Relaxed crystal structures

Hf2ZrO (Cc), relaxed in LDA:
{"group": "Cc", "cell": {"a": 9.505, "b": 5.504, "c": 5.97, "beta": 122.22}, "sites": [["Hf", "4a", 0, 0.0807, 0], ["Hf", "4a", 0.1699, 0.4102, 0.5007], ["Zr", "4a", 0.3384, 0.0822, 0.0013], ["O", "4a", 0.4208, 0.2527, 0.7506]]}

HfZr2O (Pnna), relaxed in r2SCAN+rVV10:
{"group": "Pnna", "cell": {"a": 5.636, "b": 5.149, "c": 9.729}, "sites": [["Hf", "4d", 0.0962, 0.25, 0.25], ["Zr", "8e", 0.08, 0.2448, 0.5832], ["O", "4c", 0.25, 0, 0.0829]]}

HfZr2O (C2/c), relaxed in r2SCAN+rVV10:
{"group": "C2/c", "cell": {"a": 9.686, "b": 5.631, "c": 6.099, "beta": 122.42}, "sites": [["Hf", "4e", 0, 0.4075, 0.25], ["Zr", "8f", 0.1703, 0.0815, 0.7513], ["O", "4d", 0.25, 0.25, 0.5]]}
